Relaxed surfaces of Zr2LiGe2PS (P4/nmm)

Miller indices refer to the conventional cell with roughly a = 3.7 Å, c = 17.5 Å. A slab's termination, or an adsorbate's site, needn't be the most stable one. Unless it was free, the lattice is the bulk crystal's, which may come from another functional.

A (001) slab (4 Ge, 2 Li, 2 P, 2 S and 4 Zr atoms), relaxed in r2SCAN:
14
Lattice="3.6399 0 0 0 3.6399 0 0 0 30.9716" pbc="T T F"
S 0.91 0.91 7.436
Zr 2.73 2.73 8.359
Ge 2.73 0.91 10.562
Ge 0.91 2.73 10.562
Zr 0.91 0.91 12.763
P 2.73 2.73 13.778
Li 2.73 0.91 15.486
Li 0.91 2.73 15.486
P 0.91 0.91 17.194
Zr 2.73 2.73 18.209
Ge 2.73 0.91 20.41
Ge 0.91 2.73 20.41
Zr 0.91 0.91 22.612
S 2.73 2.73 23.536

A (001) slab with H added as an adsorbate (8 Ge, 1 H, 4 Li, 4 P, 4 S and 8 Zr atoms), relaxed in r2SCAN with the first 20 atoms held:
29
Lattice="3.6399 3.6399 0 -3.6399 3.6399 0 0 0 30.9716" pbc="T T F"
S 0.91 0.91 6.186
S 0.91 4.55 6.186
Zr -0.91 2.73 7.109
Zr 2.73 2.73 7.109
Ge -0.91 0.91 9.312
Ge -2.73 2.73 9.312
Ge 0.91 2.73 9.312
Ge -0.91 4.55 9.312
Zr 0.91 0.91 11.513
Zr 0.91 4.55 11.513
P -0.91 2.73 12.528
P 2.73 2.73 12.528
Li -0.91 0.91 14.236
Li -2.73 2.73 14.236
Li 0.91 2.73 14.236
Li -0.91 4.55 14.236
P 0.91 0.91 15.944
P 0.91 4.55 15.944
Zr -0.91 2.73 16.959
Zr 2.73 2.73 16.959
Ge -0.91 0.912 19.004
Ge 0.911 2.729 19.199
Ge -0.91 4.549 19.182
Ge 0.909 6.369 19.199
H 2.73 4.534 20.682
Zr -2.689 4.548 21.408
Zr 0.869 4.548 21.408
S -0.91 2.775 22.418
S -0.91 6.319 22.422

A (001) slab with H added as an adsorbate (8 Ge, 1 H, 4 Li, 4 P, 4 S and 8 Zr atoms), relaxed in r2SCAN with the first 20 atoms held:
29
Lattice="3.6399 3.6399 0 -3.6399 3.6399 0 0 0 30.9716" pbc="T T F"
S 0.91 0.91 6.186
S 0.91 4.55 6.186
Zr -0.91 2.73 7.109
Zr 2.73 2.73 7.109
Ge -0.91 0.91 9.312
Ge -2.73 2.73 9.312
Ge 0.91 2.73 9.312
Ge -0.91 4.55 9.312
Zr 0.91 0.91 11.513
Zr 0.91 4.55 11.513
P -0.91 2.73 12.528
P 2.73 2.73 12.528
Li -0.91 0.91 14.236
Li -2.73 2.73 14.236
Li 0.91 2.73 14.236
Li -0.91 4.55 14.236
P 0.91 0.91 15.944
P 0.91 4.55 15.944
Zr -0.91 2.73 16.959
Zr 2.73 2.73 16.959
Ge -0.91 0.909 19.162
Ge -2.731 2.73 19.162
Ge 0.911 2.73 19.162
Ge -0.91 4.551 19.162
Zr 0.91 0.91 21.311
Zr 0.91 4.55 21.311
S 2.73 2.73 22.317
S -0.91 2.73 22.367
H 2.73 2.73 23.667

A (001) slab with CO added as an adsorbate (1 C, 8 Ge, 4 Li, 1 O, 4 P, 4 S and 8 Zr atoms), relaxed in r2SCAN with the first 20 atoms held:
30
Lattice="3.6399 3.6399 0 -3.6399 3.6399 0 0 0 30.9716" pbc="T T F"
S 0.91 0.91 6.186
S 0.91 4.55 6.186
Zr -0.91 2.73 7.109
Zr 2.73 2.73 7.109
Ge -0.91 0.91 9.312
Ge -2.73 2.73 9.312
Ge 0.91 2.73 9.312
Ge -0.91 4.55 9.312
Zr 0.91 0.91 11.513
Zr 0.91 4.55 11.513
P -0.91 2.73 12.528
P 2.73 2.73 12.528
Li -0.91 0.91 14.236
Li -2.73 2.73 14.236
Li 0.91 2.73 14.236
Li -0.91 4.55 14.236
P 0.91 0.91 15.944
P 0.91 4.55 15.944
Zr -0.91 2.73 16.959
Zr 2.73 2.73 16.959
Ge 0.908 2.733 19.168
Ge -0.907 4.549 19.169
Ge 2.723 4.549 19.169
Ge 0.908 6.364 19.169
Zr 0.905 0.907 21.4
Zr 0.906 4.547 21.373
S -0.915 2.727 22.313
S 2.724 2.726 22.313
C 0.901 0.905 23.81
O 0.897 0.904 24.939

A (001) slab with CO added as an adsorbate (1 C, 8 Ge, 4 Li, 1 O, 4 P, 4 S and 8 Zr atoms), relaxed in r2SCAN with the first 20 atoms held:
30
Lattice="3.6399 3.6399 0 -3.6399 3.6399 0 0 0 30.9716" pbc="T T F"
S 0.91 0.91 6.186
S 0.91 4.55 6.186
Zr -0.91 2.73 7.109
Zr 2.73 2.73 7.109
Ge -0.91 0.91 9.312
Ge -2.73 2.73 9.312
Ge 0.91 2.73 9.312
Ge -0.91 4.55 9.312
Zr 0.91 0.91 11.513
Zr 0.91 4.55 11.513
P -0.91 2.73 12.528
P 2.73 2.73 12.528
Li -0.91 0.91 14.236
Li -2.73 2.73 14.236
Li 0.91 2.73 14.236
Li -0.91 4.55 14.236
P 0.91 0.91 15.944
P 0.91 4.55 15.944
Zr -0.91 2.73 16.959
Zr 2.73 2.73 16.959
Ge -0.909 0.91 19.168
Ge -2.73 2.73 19.168
Ge 0.91 2.73 19.168
Ge -0.91 4.55 19.168
Zr 0.911 4.55 21.374
Zr -2.729 4.55 21.373
S -0.91 2.73 22.312
S 2.731 2.731 22.313
O 0.735 0.914 25.349
C -0.337 0.923 25.695
